Monoclinic HfCl2IBr from first principles

This crystal was modelled from HfCl2Br2 (P2/c; itself a constructed crystal) by replacing 50% of the Br by I in an ordered pattern.

We optimised the atoms and lattice with plane-wave HSE06+D3 in VASP, keeping the symmetry. For comparison we relaxed it with r2SCAN+D3(BJ) (our DFT code) and the machine-learned potential PET-OMat-S+D3(BJ).

Computing times, on virtual CPUs of a shared AMD EPYC server
Method | k-points | One run
HSE06+D3 (VASP) | 2×2×2 | not given
r2SCAN+D3(BJ) (our DFT code) | 5×4×5 | 3.6 min on 1 CPU
r2SCAN+rVV10 (our DFT code) | 5×4×5 | 1.8 min on 2 CPUs
HSEsol (our DFT code) | 3×2×3 | 81 s on 2 CPUs
PET-OMat-S+D3(BJ) | n/a | under 1 s on 1 CPU
One run is the wall time to compute the 10-atom cell from scratch, at fixed geometry with those k-points, plus any analysis of its bands, orbitals and charges, which differs between methods. Semilocal runs correct the energies, forces and stresses of HSE06+D3 (VASP) for a coarse k-mesh, and a single run's time leaves them out.

Spin-orbit coupling is left out of the properties listed below, though the crystal holds I. The formation energy's elemental references include the Br2 molecule and the I2 molecule. HSE06+D3 (VASP): In tests on layered crystals, this functional mostly had a layer's own lattice within 1%, but put the layers 2 to 3% too far apart. The HSE06+D3 k-mesh is coarse, which can put its gap about 0.1 eV off.

data_HfCl2IBr
_symmetry_space_group_name_H-M 'Pc'
_symmetry_Int_Tables_number 7
_cell_length_a 6.543
_cell_length_b 8.686
_cell_length_c 6.229
_cell_angle_alpha 90
_cell_angle_beta 101.34
_cell_angle_gamma 90
loop_
_atom_site_label
_atom_site_fract_x
_atom_site_fract_y
_atom_site_fract_z
Cl1 0.2063 0.0879 0.9666
Cl2 0.7848 0.0882 0.5275
I1 0.2681 0.3416 0.4638
Br1 0.7454 0.3241 0.0453
Hf1 0.9954 0.1396 0.2468

Hf has 1 Br at 2.45, 4 Cl at 2.47 to 2.63 and 1 I at 2.67 Å.

Property | HSE06+D3 | r2SCAN+D3(BJ) | PET-OMat-S+D3(BJ)
Band gap (eV) | 3.77 | 3.01 | n/a
Formation energy (eV/atom) | n/a | −1.859 | −1.802
Volume per atom (Å³) | 34.71 | 33.08 | 32.61
Bulk modulus (GPa) | n/a | n/a | 10
Harmonic-mean electron mass (m_e) | n/a | 2.177 | n/a

In HSE06+D3 the gap is indirect; the conduction edge is mainly Hf d. Local-orbital LDA in the program SIESTA disagrees on the volume per atom, giving 29.15 Å³.

At 0 K, HSE06+D3 finds no imaginary vibration at the zone centre.